Relaxed point defects in AgScMg6S8 (Fm-3m)

Each is one defect in a periodic cell, named by the atoms that it adds and removes. Nearby atoms may have rearranged, and its site needn't be the most stable one. Unless it was free, the lattice is the bulk crystal's, which may come from another functional.

S in place of one Ag atom (Ag3Mg24S33Sc4, charge +3), loosely relaxed in r2SCAN:
64
Lattice="0 10.5088 0 -10.5088 0 0 0 0 10.5088" pbc="T T T"
Sc -5.466 0.002 0.001
S -2.368 0.036 0.033
S -0.044 2.375 0.037
S -0.263 0.275 0.273
S -0.04 0.036 2.373
S -10.505 5.229 2.527
S -5.234 10.507 2.526
S -7.901 2.598 2.597
Mg -5.249 2.642 2.64
S -2.6 2.599 2.599
Mg -7.854 5.241 2.628
Mg -2.642 5.248 2.64
Mg -10.496 7.785 2.631
S -7.885 7.889 2.59
Mg -5.239 7.853 2.629
S -2.597 7.899 2.598
Mg -7.79 10.497 2.636
Mg -10.502 2.74 2.737
S -5.246 5.244 2.663
Mg -2.743 10.5 2.738
S -2.532 0 5.227
S -10.505 2.531 5.225
Mg -7.853 2.63 5.24
Mg -2.641 2.643 5.249
S -5.244 2.663 5.243
S -7.831 5.242 5.237
Sc -5.252 5.249 5.25
S -2.666 5.246 5.244
S -5.24 7.826 5.24
Mg -7.852 7.857 5.232
Mg -2.631 7.855 5.239
S -10.497 7.982 5.188
S -7.989 10.499 5.196
Ag -10.502 5.294 5.284
Ag -5.288 10.497 5.28
Sc -0.004 0 5.472
Mg -10.498 2.634 7.779
S -5.238 5.241 7.826
Mg -10.491 7.845 7.84
Mg -7.841 10.493 7.839
Mg -2.635 10.496 7.786
S -7.889 2.593 7.886
Mg -5.242 2.629 7.852
S -2.6 2.596 7.901
Mg -7.851 5.234 7.852
Mg -2.63 5.238 7.853
S -7.881 7.88 7.878
Mg -5.234 7.856 7.852
S -2.592 7.885 7.885
S -10.499 10.504 7.924
S -10.499 5.193 7.981
S -5.196 10.498 7.987
S -5.233 2.527 10.506
Mg -7.785 2.637 10.495
Mg -2.743 2.742 10.501
S -7.986 5.194 10.5
S -2.524 5.232 10.504
Ag -5.282 5.289 10.497
Sc -10.505 5.475 10.504
Mg -7.845 7.844 10.489
Mg -2.635 7.788 10.497
S -10.505 7.918 10.5
S -5.195 7.99 10.497
S -7.914 10.504 10.499

S in place of one Ag atom (Ag3Mg24S33Sc4, charge +1), loosely relaxed in r2SCAN:
64
Lattice="0 10.5088 0 -10.5088 0 0 0 0 10.5088" pbc="T T T"
Sc -10.505 5.458 0.014
S -10.505 7.911 0.008
S -0.032 2.492 0.086
S -10.507 0.448 0.451
S -10.465 0.09 2.491
S -7.902 2.614 2.601
Mg -5.252 2.621 2.619
S -2.602 2.604 2.612
Mg -7.85 5.247 2.609
Mg -2.645 5.249 2.605
S -10.505 5.261 2.556
Mg -10.503 7.831 2.617
S -7.89 7.871 2.614
Mg -5.251 7.86 2.602
S -2.608 7.892 2.609
Mg -7.787 10.49 2.583
S -5.247 10.499 2.565
Mg -2.701 10.498 2.576
S -5.245 5.235 2.673
Mg -10.507 2.766 2.764
Mg -7.856 2.609 5.248
Mg -2.652 2.61 5.247
S -5.255 2.676 5.232
S -7.831 5.231 5.231
Sc -5.255 5.244 5.244
S -2.675 5.234 5.227
S -5.25 7.803 5.231
Mg -7.862 7.87 5.234
Mg -2.636 7.871 5.232
S -10.501 7.994 5.197
S -7.984 10.505 5.219
Ag -5.248 10.486 5.229
S -2.521 10.504 5.213
S -10.505 2.558 5.26
Ag -10.507 5.312 5.306
Sc -0.001 0.016 5.456
Mg -0.004 2.617 7.83
S -5.249 5.233 7.804
S -2.603 7.854 7.849
S -10.503 0.009 7.913
S -7.9 2.61 7.888
Mg -5.258 2.605 7.857
S -2.619 2.615 7.872
Mg -7.866 5.232 7.867
Mg -2.638 5.235 7.868
S -7.906 7.85 7.852
Mg -5.255 7.862 7.86
Mg 0 7.885 7.882
Mg -7.84 10.482 7.895
S -5.254 10.489 7.879
Mg -2.668 10.488 7.885
S -0.001 5.197 7.994
S -2.812 10.46 10.44
Mg -7.801 2.579 10.494
S -5.253 2.564 10.497
Mg -2.712 2.586 10.49
S -7.986 5.219 10.503
Ag -5.254 5.23 10.484
S -2.519 5.22 10.502
Mg -7.831 7.894 10.485
S -5.244 7.882 10.487
Mg -2.661 7.895 10.481
S -7.7 10.449 10.46
Sc -5.261 10.477 10.476

S in place of one Ag atom (Ag3Mg24S33Sc4, charge +2, atomic moments summing to 0.7 μB), relaxed in r2SCAN:
64
Lattice="0 10.5088 0 -10.5088 0 0 0 0 10.5088" pbc="T T T"
Sc -5.48 0.004 0
S -0.071 2.403 0.006
Mg -7.804 2.633 -0.001
S -10.502 5.206 2.514
S -5.207 10.502 2.516
S -7.885 2.605 2.611
Mg -5.247 2.621 2.646
S -2.607 2.601 2.601
Mg -7.864 5.237 2.638
Mg -2.619 5.245 2.643
S -7.869 7.868 2.605
Mg -5.239 7.86 2.637
S -2.607 7.887 2.604
Mg -10.497 2.628 2.732
S -5.235 5.236 2.669
Mg -10.492 7.869 2.661
S -10.498 10.489 2.716
Mg -7.875 10.49 2.663
Mg -2.63 10.495 2.736
S -10.501 2.565 5.245
S -5.241 2.671 5.25
S -7.815 5.235 5.248
S -2.672 5.241 5.246
S -10.491 7.929 5.245
Mg -2.618 7.856 5.249
Ag -5.267 10.491 5.25
Mg -7.856 2.619 5.254
Mg -2.632 2.633 5.252
Sc -5.247 5.248 5.251
Ag -10.492 5.272 5.258
S -5.234 7.814 5.25
Mg -7.853 7.855 5.252
Sc -10.495 10.498 5.252
S -7.927 10.492 5.251
S -2.563 10.502 5.251
Mg -10.494 2.628 7.762
S -5.236 5.238 7.831
Mg -10.489 7.875 7.834
S -10.488 10.497 7.789
Mg -7.868 10.491 7.837
Mg -2.626 10.497 7.768
S -7.885 2.605 7.9
Mg -5.244 2.62 7.855
S -2.602 2.605 7.901
Mg -7.861 5.236 7.862
Mg -2.621 5.244 7.852
S -7.868 7.868 7.9
Mg -5.235 7.865 7.861
S -2.602 7.883 7.893
S -10.503 5.207 7.988
S -5.208 10.503 7.989
S -7.928 0.005 10.503
S -2.4 0.067 10.491
S -0.34 0.345 10.507
S -5.247 2.537 10.505
Mg -2.757 2.756 10.505
S -7.991 5.2 10.506
S -2.538 5.247 10.502
Ag -5.297 5.295 10.504
Sc -0.004 5.48 10.502
Mg -2.632 7.806 10.503
Mg -7.861 7.862 10.507
S -0.004 7.927 10.503
S -5.198 7.989 10.502

S in place of one Mg atom (Ag4Mg23S33Sc4, charge +2), loosely relaxed in r2SCAN:
64
Lattice="0 10.5088 0 -10.5088 0 0 0 0 10.5088" pbc="T T T"
S -7.822 0.02 0.014
S -2.679 0.015 0.009
Mg -7.803 2.633 0.008
S -5.233 2.576 0.042
S -7.961 5.235 0.02
S -2.56 5.233 0.019
Sc -0.003 5.311 0.038
S -0.004 7.819 0.036
S -5.251 7.95 0.006
S -0.051 2.623 0.277
S -0.198 2.424 2.413
Mg -7.809 0.016 2.63
S -5.234 0.043 2.572
S -0.041 0.284 2.618
S -7.924 2.616 2.61
Mg -5.468 2.632 2.629
S -2.373 2.596 2.586
Mg -7.895 5.241 2.641
S -0.015 5.23 2.571
Mg -2.613 5.327 2.635
Mg -10.506 7.673 2.638
S -7.921 7.916 2.619
Mg -5.265 7.87 2.624
S -2.592 7.906 2.618
Mg -2.714 10.429 2.627
S -5.218 5.209 2.671
S -7.953 0.02 5.233
S -2.555 0.027 5.228
Mg -7.894 2.643 5.234
S -0.006 2.585 5.229
S -5.213 2.679 5.206
Sc -5.242 5.256 5.247
S -2.669 5.255 5.248
S -5.247 7.819 5.235
S -10.506 8 5.181
Sc -10.507 0.053 5.304
Mg -2.607 2.645 5.321
Ag -10.485 5.272 5.252
S -7.811 5.257 5.252
Mg -7.871 7.894 5.252
Mg -2.628 7.894 5.259
Ag -5.257 10.49 5.278
Mg -10.501 2.644 7.668
S -10.507 0.045 7.818
S -5.245 5.241 7.812
Mg -7.861 0 7.878
S -5.251 0.011 7.944
S -7.915 2.626 7.911
Mg -5.262 2.629 7.868
S -2.591 2.626 7.897
Mg -7.871 5.258 7.888
Mg -2.628 5.265 7.887
Mg -10.506 7.868 7.863
S -7.907 7.886 7.88
Mg -5.258 7.876 7.869
S -2.602 7.885 7.878
Mg -2.643 10.501 7.874
S 0 5.184 7.987
Mg -2.715 2.634 10.422
Ag -10.493 10.388 10.4
Ag -5.272 5.282 10.483
Mg -7.863 7.882 10.504
Mg -2.645 7.878 10.493
Sc -5.25 10.506 10.501

S in place of one Mg atom (Ag4Mg23S33Sc4, charge -2), loosely relaxed in r2SCAN:
64
Lattice="0 10.5088 0 -10.5088 0 0 0 0 10.5088" pbc="T T T"
Mg -7.939 2.635 0.043
Ag -5.263 5.245 0.023
Mg -7.905 7.905 0.018
Mg -2.58 2.649 0.078
S -0.018 5.249 2.536
S -5.233 10.472 2.536
Mg -2.805 0.024 2.646
S -7.765 2.651 2.637
Mg -5.308 2.736 2.635
Mg -7.93 5.216 2.635
Mg -2.613 5.252 2.639
Mg -0.041 7.639 2.648
S -7.814 7.798 2.633
Mg -5.26 7.867 2.619
S -2.616 7.925 2.629
S -9.895 9.967 2.582
Mg -7.631 0.147 2.675
S -0.664 1.065 2.707
S -2.882 2.779 2.662
S -5.27 5.337 2.702
Sc -0.021 0.122 5.016
Mg -7.954 2.674 5.249
Mg -2.574 2.676 5.231
Ag -0.011 5.222 5.173
Mg -7.917 7.924 5.245
S -7.918 0.041 5.281
S -2.602 0.008 5.289
Ag -5.262 0.072 5.252
S -5.277 2.741 5.296
S -7.822 5.297 5.277
Sc -5.263 5.29 5.267
S -2.704 5.318 5.279
S -5.259 7.862 5.256
Mg -2.618 7.918 5.285
S -0.02 7.964 5.264
S -10.507 2.634 5.487
S 0 10.478 7.717
S -5.261 5.308 7.835
Mg -10.505 7.902 7.848
Mg -7.905 0.04 7.854
S -5.239 0.011 7.923
Mg -2.591 0.037 7.864
Mg -0.001 2.635 7.897
S -7.83 2.659 7.905
Mg -5.255 2.667 7.889
S -2.68 2.659 7.894
Mg -7.908 5.269 7.886
Mg -2.613 5.269 7.888
S -0.008 5.326 7.923
S -7.859 7.905 7.882
Mg -5.253 7.907 7.874
S -2.642 7.901 7.893
S -0.002 2.697 10.336
Ag -10.485 0.02 10.352
Sc -5.239 0.022 10.447
S -7.777 0.014 10.451
S -2.68 0.013 10.486
S -5.253 2.571 10.487
Sc -0.004 5.209 10.506
S -7.943 5.271 10.499
S -2.576 5.293 10.502
S -0.004 7.808 10.454
Mg -2.601 7.908 10.501
S -5.245 7.957 10.492

S in place of one Mg atom (Ag4Mg23S33Sc4, charge -4), relaxed in r2SCAN:
64
Lattice="0 10.5088 0 -10.5088 0 0 0 0 10.5088" pbc="T T T"
S -2.689 0.012 0.014
Mg -7.928 2.625 0.049
S -0.019 2.731 0.012
Ag -5.253 5.21 0.035
Mg -7.913 7.888 0.013
Mg -2.588 7.922 0.007
Ag -10.497 0.112 0.076
S -3.156 2.812 2.437
Mg -2.135 0.414 2.52
S -0.018 5.24 2.515
S -10.305 9.863 2.541
S -5.347 10.458 2.522
S -7.841 2.642 2.607
Mg -5.464 2.603 2.646
Mg -7.928 5.2 2.623
Mg -2.672 5.254 2.561
S -7.78 7.773 2.617
S -2.68 7.815 2.606
Mg -5.244 7.891 2.625
Mg -7.909 10.502 2.591
S -5.326 5.334 2.703
Mg -0.016 7.585 2.707
S -0.485 2.012 3.24
Mg -2.138 2.726 4.838
Sc -0.012 0.302 4.944
Ag -10.496 5.158 5.129
S -7.942 0.016 5.232
S -2.571 0.047 5.201
Ag -5.22 0.066 5.183
S -2.69 5.234 5.237
Sc -5.258 5.253 5.239
Mg -7.921 7.918 5.223
Mg -2.572 7.95 5.199
Mg -7.909 2.657 5.255
S -5.345 2.727 5.298
S -7.806 5.317 5.283
S -5.224 7.839 5.268
S 0 7.952 5.299
S -10.306 2.702 5.898
Mg -7.92 0.023 7.839
Mg -2.572 0.047 7.806
Mg -2.588 5.242 7.835
S -5.243 5.295 7.812
S -2.647 7.906 7.85
S 0 10.455 7.805
Mg -5.243 2.623 7.866
S -2.679 2.64 7.942
Mg -7.913 5.236 7.868
S -7.845 7.892 7.864
Mg -5.242 7.899 7.858
Mg 0.001 7.902 7.854
S -5.225 10.488 7.916
S -7.779 2.63 7.983
S 0 5.342 7.951
Mg -0.016 2.54 8.175
S -5.326 2.543 10.424
S -2.582 5.323 10.434
S 0.001 7.802 10.417
S -7.806 10.475 10.441
Sc -5.257 0.009 10.503
Mg -2.673 2.688 10.503
S -7.943 5.275 10.482
Sc -0.009 5.258 10.497
S -5.243 7.945 10.463

S in place of one Mg atom (Ag4Mg23S33Sc4, charge +1, atomic moments summing to 0.7 μB), loosely relaxed in r2SCAN:
64
Lattice="0 10.5088 0 -10.5088 0 0 0 0 10.5088" pbc="T T T"
S -7.829 0.016 0.009
S -2.681 0.012 0.01
Mg -7.778 2.637 0.011
Mg -2.731 2.637 0.012
S -7.962 5.237 0.02
Ag -5.266 5.248 0.027
S -2.562 5.24 0.016
S -0.005 7.802 0.025
Mg -7.867 7.88 -0.001
Mg -2.648 7.879 0
Sc -0.007 5.29 0.05
S -0.017 2.592 0.252
S -0.002 2.33 2.324
Mg -7.782 0.021 2.632
Mg -2.733 0.018 2.63
S -10.495 0.258 2.586
S -7.719 2.634 2.624
Mg -5.257 2.647 2.642
S -2.793 2.632 2.628
Mg -2.635 5.237 2.648
S -0.009 5.23 2.564
Mg -0.004 7.657 2.636
S -7.937 7.916 2.616
Mg -5.256 7.878 2.632
S -2.576 7.921 2.617
S -5.259 10.471 2.552
Mg -7.886 5.236 2.651
S -5.259 5.303 2.7
S -7.95 0.02 5.236
Ag -5.249 0.034 5.241
S -2.551 0.024 5.231
S -10.505 2.575 5.226
Mg -7.88 2.652 5.227
Mg -2.626 2.655 5.232
Ag -0.002 5.249 5.232
Mg -7.879 7.901 5.249
Mg -2.632 7.902 5.248
S 0 7.998 5.184
Sc -10.506 0.061 5.285
S -5.255 2.71 5.299
S -7.829 5.277 5.274
Sc -5.256 5.276 5.268
S -2.683 5.278 5.274
S -5.256 7.845 5.262
Mg -10.507 2.642 7.652
S -10.507 0.033 7.798
S -5.256 5.266 7.838
Mg -7.864 0.005 7.875
Mg -2.645 0.007 7.875
S -7.932 2.624 7.913
Mg -5.253 2.635 7.873
S -2.575 2.623 7.909
Mg -7.881 5.255 7.898
Mg -2.632 5.253 7.898
S -7.916 7.889 7.883
Mg -5.258 7.881 7.875
S -2.598 7.889 7.882
Mg -0.002 7.859 7.853
S -5.255 10.505 7.928
S -0.003 5.188 7.986
Ag 0 10.357 10.36
S -5.253 2.56 10.467
S -5.256 7.938 10.501
Sc -5.254 10.498 10.489

S in place of one Mg atom (Ag4Mg23S33Sc4, charge -1, atomic moments summing to 0.7 μB), loosely relaxed in r2SCAN:
64
Lattice="0 10.5088 0 -10.5088 0 0 0 0 10.5088" pbc="T T T"
Mg -7.936 2.639 0.041
Ag -5.266 5.237 0.029
Sc -0.008 5.214 0.011
Mg -7.883 7.881 0.002
Mg -2.603 2.664 0.054
S -5.226 10.466 2.536
Mg -2.804 0.032 2.62
S -7.774 2.651 2.632
Mg -5.314 2.736 2.624
S -2.884 2.776 2.643
Mg -7.924 5.221 2.633
S -0.017 5.232 2.551
Mg -2.622 5.253 2.629
Mg -0.046 7.633 2.61
S -7.829 7.824 2.618
Mg -5.267 7.859 2.61
S -2.619 7.94 2.614
S -9.921 10.005 2.592
Mg -7.618 0.147 2.663
S -0.627 1.085 2.727
S -5.274 5.337 2.702
Sc -10.507 0.134 5.227
Mg -7.923 2.685 5.237
Mg -2.624 2.702 5.224
Ag -0.014 5.262 5.205
Mg -7.89 7.904 5.232
S -0.003 7.97 5.219
S -7.929 0.04 5.276
S -2.577 0.026 5.256
Ag -5.248 0.065 5.251
S -5.276 2.738 5.299
S -7.826 5.29 5.276
Sc -5.269 5.294 5.264
S -2.71 5.32 5.274
S -5.253 7.871 5.258
Mg -2.626 7.916 5.259
S -0.007 2.632 5.459
S -5.262 5.305 7.832
S 0.001 10.471 7.773
Mg -7.878 0.036 7.861
S -5.24 0.003 7.913
Mg -2.611 0.037 7.865
S -7.854 2.648 7.891
Mg -5.263 2.666 7.89
S -2.673 2.653 7.876
Mg -0.007 2.653 7.907
Mg -7.894 5.26 7.888
Mg -2.63 5.269 7.885
S -0.008 5.307 7.914
S -7.877 7.906 7.865
Mg -5.255 7.9 7.872
S -2.631 7.912 7.869
Mg 0 7.885 7.854
Sc -5.233 0.016 10.45
S -0.015 2.686 10.367
Ag -10.452 10.491 10.422
S -7.793 0.004 10.463
S -2.669 0.014 10.491
S -5.261 2.566 10.476
S -7.953 5.263 10.497
S -2.574 5.294 10.492
S -10.507 7.803 10.458
Mg -2.604 7.901 10.485
S -5.238 7.958 10.486

S in place of one Mg atom (Ag4Mg23S33Sc4, charge -3, atomic moments summing to 0.6 μB), loosely relaxed in r2SCAN:
64
Lattice="0 10.5088 0 -10.5088 0 0 0 0 10.5088" pbc="T T T"
Mg -7.926 2.63 0.044
Ag -5.263 5.218 0.027
Sc -0.01 5.238 0.01
Mg -7.912 7.888 0.004
Mg -2.603 7.913 0.001
S -3.025 2.749 2.5
S -0.024 5.272 2.537
S -10.394 9.974 2.5
S -5.305 10.466 2.522
Mg -7.915 0.025 2.589
Mg -2.323 0.274 2.591
S -7.748 2.646 2.6
Mg -5.371 2.626 2.622
Mg -7.926 5.202 2.618
Mg -2.652 5.25 2.582
S -7.813 7.811 2.617
S -2.669 7.836 2.608
Mg -5.246 7.893 2.618
S -5.3 5.326 2.694
Mg -0.021 7.648 2.659
S -0.278 1.911 3.337
Sc -10.494 0.214 5.034
Mg -2.325 2.657 4.975
S -7.921 0.031 5.218
S -2.569 0.043 5.205
Ag -5.231 0.056 5.193
Mg -7.916 2.66 5.222
S -2.682 5.25 5.24
Ag -10.5 5.284 5.176
Sc -5.248 5.259 5.243
Mg -7.907 7.918 5.223
Mg -2.598 7.923 5.204
S -5.304 2.726 5.291
S -7.804 5.305 5.268
S -5.24 7.843 5.262
S -0.004 7.975 5.279
S -10.395 2.745 5.784
Mg -7.907 0.023 7.839
Mg -2.597 0.041 7.833
Mg -2.604 5.246 7.845
S -5.253 5.292 7.816
S -2.634 7.909 7.847
S -0.004 10.476 7.782
S -7.813 2.631 7.944
Mg -5.246 2.63 7.864
S -2.669 2.638 7.921
Mg -7.912 5.244 7.868
Mg -10.504 7.9 7.857
S -7.856 7.896 7.86
Mg -5.246 7.897 7.86
S -5.24 10.495 7.912
S -0.005 5.325 7.959
Mg -0.022 2.589 8.109
S -5.3 2.552 10.431
S -0.005 7.795 10.432
Sc -5.248 0.005 10.498
S -2.682 0.008 10.507
Ag -10.501 0.07 10.468
Mg -2.652 2.667 10.507
S -0.024 2.711 10.485
S -7.946 5.273 10.483
S -2.584 5.301 10.456
S -5.253 7.941 10.466
S -7.804 10.489 10.452

S in place of one Sc atom (Ag4Mg24S33Sc3, charge -1), loosely relaxed in r2SCAN:
64
Lattice="0 10.5088 0 -10.5088 0 0 0 0 10.5088" pbc="T T T"
Sc 0 5.256 0.004
Ag -5.252 5.256 0.086
S -5.252 10.5 2.476
Mg -7.859 0.001 2.632
S -7.894 2.631 2.615
S -2.616 2.628 2.613
Mg 0 2.616 2.632
S -10.501 5.25 2.578
S -7.89 7.879 2.612
S -2.618 7.873 2.617
Mg 0.001 7.882 2.628
Mg -2.648 10.504 2.638
Mg -5.256 2.631 2.702
Mg -2.68 5.249 2.656
Mg -7.827 5.255 2.651
Mg -5.255 7.865 2.701
S -10.508 10.503 2.674
S -5.258 5.24 2.771
Sc -10.508 0.001 5.247
S -8.013 0.002 5.243
Ag -5.254 0.002 5.213
S -5.253 2.362 5.241
Mg -7.795 2.614 5.249
S -0.002 2.602 5.247
Ag -0.008 5.254 5.246
S -10.499 7.907 5.242
S -5.25 8.149 5.238
S -2.493 10.504 5.247
Mg -2.709 2.606 5.255
S -2.817 5.238 5.287
S -7.688 5.265 5.275
Mg -7.792 7.899 5.251
Mg -2.711 7.891 5.255
S -5.257 5.255 5.426
S -5.248 5.267 7.678
S -10.505 0.002 7.821
Mg -5.251 2.586 7.789
Mg -5.251 7.924 7.787
Mg -7.864 0.003 7.853
Mg -2.636 0.001 7.857
S -7.887 2.632 7.887
S -2.618 2.628 7.894
Mg 0.001 2.616 7.86
S -10.506 5.252 7.933
Mg -7.887 5.26 7.858
Mg -2.615 5.255 7.86
Mg -10.505 7.894 7.859
S -7.892 7.887 7.891
S -2.61 7.883 7.889
S -5.25 10.506 8
S -7.823 0.002 10.496
Sc -5.252 0.003 10.499
Mg -7.866 2.621 10.506
S -5.253 2.603 10.481
Mg -2.638 2.615 10.507
S -10.505 2.699 10.498
S -7.932 5.253 10.484
S -2.576 5.251 10.483
S -10.506 7.81 10.499
Mg -7.865 7.89 10.505
S -5.25 7.905 10.47
Mg -2.637 7.885 10.506
Ag -10.505 10.506 10.5
S -2.68 10.503 10.5

S in place of one Sc atom (Ag4Mg24S33Sc3, charge -3), loosely relaxed in r2SCAN:
64
Lattice="0 10.5088 0 -10.5088 0 0 0 0 10.5088" pbc="T T T"
S -5.214 2.462 0.092
S -2.461 5.205 0.094
Ag -5.311 5.323 0.308
S -10.471 5.243 2.493
S -7.904 7.903 2.516
S -5.246 10.456 2.48
Mg -7.854 0 2.595
Mg -10.486 2.637 2.614
S -7.867 2.61 2.57
S -2.593 2.588 2.604
Mg -7.821 5.265 2.637
Mg -5.266 7.82 2.647
S -2.614 7.868 2.562
Mg -0.002 7.853 2.597
S -10.506 10.504 2.625
Mg -2.642 10.482 2.61
Mg -5.231 2.689 2.686
Mg -2.688 5.229 2.683
S -5.268 5.267 2.771
S -8.105 5.307 5.112
S -5.291 8.13 5.123
S -7.987 0.029 5.193
Sc 0 0.006 5.194
Ag -5.269 0.165 5.174
S -10.5 2.54 5.216
S -5.242 2.671 5.243
Mg -2.673 2.675 5.237
Mg -7.799 2.772 5.197
S -2.663 5.246 5.238
Ag -0.143 5.279 5.184
Mg -2.763 7.809 5.192
Mg -7.84 7.853 5.173
S -0.031 7.99 5.192
S -2.531 10.506 5.21
S -5.739 5.683 6.987
Mg -2.456 5.211 7.73
Mg -8.01 5.303 7.703
Mg -5.319 7.98 7.683
Mg -7.893 0.023 7.801
Mg -5.19 2.48 7.756
Mg -10.461 2.582 7.832
S -7.849 2.632 7.84
S -2.633 7.851 7.835
Mg -0.023 7.904 7.801
S -7.998 7.995 7.832
S -10.496 10.498 7.776
Mg -2.59 10.46 7.825
S -2.483 2.481 7.865
S -10.505 5.238 7.946
S -5.241 10.5 7.94
S -4.705 4.754 8.454
S -7.933 5.262 10.4
Mg -7.884 7.89 10.42
S -5.264 7.933 10.374
S -7.812 0.014 10.457
Mg -7.804 2.648 10.463
Mg -2.609 2.608 10.483
S -10.455 2.663 10.48
Sc -10.474 5.234 10.501
Mg -2.655 7.799 10.457
S -0.013 7.807 10.46
Ag -10.494 10.49 10.458
Sc -5.236 10.478 10.496
S -2.665 10.454 10.475

S in place of one Sc atom (Ag4Mg24S33Sc3, charge -5), relaxed in r2SCAN:
64
Lattice="0 10.5088 0 -10.5088 0 0 0 0 10.5088" pbc="T T T"
S -7.751 0.024 0.023
Sc -5.175 0.003 0.004
Mg -7.766 2.61 0.015
Mg -2.628 2.644 0.043
Mg -7.749 7.878 0.009
S -10.455 2.61 0.06
S -2.504 5.24 0.097
S -5.155 5.456 2.232
S -7.8 2.533 2.534
S -10.405 5.259 2.529
Mg -7.813 5.256 2.536
Mg -10.505 7.911 2.537
S -2.581 7.912 2.514
S -5.198 10.404 2.508
Mg -7.767 0.014 2.613
Mg -2.629 0.042 2.644
S -10.455 0.064 2.608
Mg -10.444 2.64 2.639
S -2.56 2.63 2.633
Mg -2.651 5.254 2.619
S -7.88 7.886 2.575
Mg -5.163 7.892 2.6
Mg -5.516 3.554 3.546
S -7.133 4.816 4.805
S -0.367 8.135 4.943
Ag -0.27 5.094 5.086
Mg -7.593 7.723 5.147
S -2.507 0.1 5.242
S -2.789 5.157 5.159
Mg -2.724 7.748 5.182
S -5.169 7.773 5.226
Ag -5.207 10.26 5.194
S -7.959 10.385 5.237
Sc -10.505 10.487 5.173
S -10.404 2.529 5.258
Mg -7.81 2.545 5.262
Mg -2.652 2.62 5.257
S -5.162 2.243 5.451
S -9.093 6.331 6.315
Mg -2.729 5.181 7.749
Mg -7.611 5.18 7.752
S -5.179 5.224 7.769
Mg -10.364 7.76 7.759
Mg -5.173 7.844 7.846
S -2.549 7.849 7.85
S -10.452 10.431 7.774
Mg -2.598 10.471 7.834
Mg -10.504 2.537 7.911
S -2.583 2.514 7.911
S -7.879 2.578 7.889
Mg -5.172 2.603 7.888
Mg -7.753 10.504 7.876
S -5.145 10.468 7.979
S -0.372 4.941 8.138
S -7.61 8.104 8.127
Ag -5.203 5.199 10.251
S -5.195 2.506 10.401
S -7.955 5.231 10.408
S -10.456 7.774 10.439
Ag -10.426 10.442 10.443
Sc -10.505 5.175 10.483
Mg -2.596 7.835 10.473
S -5.138 7.978 10.467
S -2.606 10.504 10.5

S in place of one Sc atom (Ag4Mg24S33Sc3, charge -2, atomic moments summing to 0.8 μB), loosely relaxed in r2SCAN:
64
Lattice="0 10.5088 0 -10.5088 0 0 0 0 10.5088" pbc="T T T"
S -5.212 2.47 0.071
S -2.473 5.206 0.08
Ag -5.32 5.308 0.309
S -10.463 5.243 2.503
S -7.899 7.907 2.529
S -5.243 10.465 2.51
Mg -7.865 0.008 2.581
Mg -10.489 2.63 2.601
S -7.871 2.621 2.572
S -2.599 2.594 2.608
Mg -7.815 5.267 2.63
Mg -5.266 7.809 2.624
S -2.624 7.874 2.569
Mg -0.006 7.859 2.586
S -10.504 10.502 2.636
Mg -2.626 10.488 2.595
Mg -5.236 2.693 2.668
Mg -2.687 5.234 2.669
S -5.264 5.26 2.789
S -8.123 5.308 5.13
S -5.299 8.124 5.138
S -7.962 0.029 5.195
Sc -0.003 0.01 5.198
Ag -5.252 0.11 5.167
S -10.491 2.549 5.215
S -5.252 2.614 5.24
Mg -2.669 2.677 5.234
Mg -7.814 2.751 5.198
S -2.631 5.253 5.237
Ag -0.126 5.258 5.167
Mg -2.727 7.813 5.196
Mg -7.881 7.872 5.18
S -0.032 7.978 5.195
S -2.553 10.493 5.212
S -5.715 5.685 6.906
Mg -7.992 5.313 7.724
Mg -5.321 7.973 7.73
Mg -7.902 0.027 7.819
Mg -5.19 2.483 7.777
Mg -10.46 2.584 7.841
S -7.844 2.64 7.837
Mg -2.45 5.209 7.756
S -2.638 7.85 7.832
Mg -0.022 7.905 7.819
S -7.986 7.992 7.832
S -10.497 10.498 7.772
Mg -2.584 10.462 7.84
S -2.49 2.49 7.853
S -10.496 5.244 7.927
S -5.243 10.501 7.92
S -4.733 4.785 8.426
S -7.942 5.265 10.396
Mg -7.893 7.892 10.427
S -5.265 7.941 10.392
S -7.811 0.012 10.46
Mg -7.811 2.647 10.462
Mg -2.603 2.607 10.48
S -10.455 2.669 10.48
Sc -10.484 5.24 10.498
Mg -2.649 7.804 10.458
S -0.014 7.813 10.463
Ag -10.496 10.494 10.459
Sc -5.239 10.481 10.492
S -2.67 10.457 10.477

Ag in place of one S atom (Ag5Mg24S31Sc4, charge +3), loosely relaxed in r2SCAN:
64
Lattice="0 10.5088 0 -10.5088 0 0 0 0 10.5088" pbc="T T T"
S -5.307 2.533 0.023
Mg -2.594 2.688 0.003
Ag -5.207 5.302 0.024
S -2.578 5.274 0
S -10.453 7.828 0.011
Mg -2.542 7.845 0.014
S -5.486 8.095 0.034
Sc -4.858 0.078 0.082
Mg -7.971 7.446 0.127
S -5.296 0.023 2.54
S -7.898 2.549 2.549
S -2.64 2.622 2.615
Mg -0.024 2.64 2.637
S -0.005 5.244 2.554
S -7.924 7.906 2.598
S -2.665 7.897 2.601
S -10.476 10.496 2.612
Mg -2.599 0.005 2.683
Mg -5.262 2.656 2.659
Mg -7.905 5.202 2.662
S -5.297 5.273 2.689
Mg -2.652 5.258 2.655
Mg -0.042 7.844 2.662
Mg -5.286 7.893 2.674
Mg -7.879 10.493 2.761
S -0.005 2.553 5.242
Mg -7.902 2.664 5.203
Ag -0.047 5.248 5.244
Mg -7.919 7.854 5.238
S -7.942 10.495 5.153
Sc -0.016 10.505 5.197
S -2.574 0.009 5.264
S -5.294 2.691 5.27
Mg -2.65 2.66 5.252
S -7.854 5.263 5.259
Sc -5.277 5.276 5.273
S -2.721 5.27 5.27
S -5.297 7.858 5.284
Mg -2.661 7.875 5.265
S -0.028 7.953 5.262
Ag -5.199 0.024 5.358
Mg -7.972 0.134 7.455
S -10.446 0.014 7.832
Mg -2.522 0.018 7.842
Mg -0.043 2.667 7.842
S -7.921 2.606 7.902
S -2.67 2.6 7.897
Mg -5.288 2.677 7.889
Mg -7.921 5.239 7.853
S -5.296 5.284 7.858
Mg -2.662 5.273 7.871
S -0.032 5.262 7.949
S -7.944 7.942 7.949
Mg -5.31 7.883 7.89
S -2.688 7.943 7.933
Mg -0.041 7.861 7.863
S -5.498 0.035 8.102
Ag -7.533 9.919 9.924
S -10.483 2.622 10.492
Mg -7.891 2.754 10.49
S -7.947 5.145 10.495
Sc -0.021 5.197 10.505
Ag -10.277 10.467 10.469
S -2.468 10.498 10.494
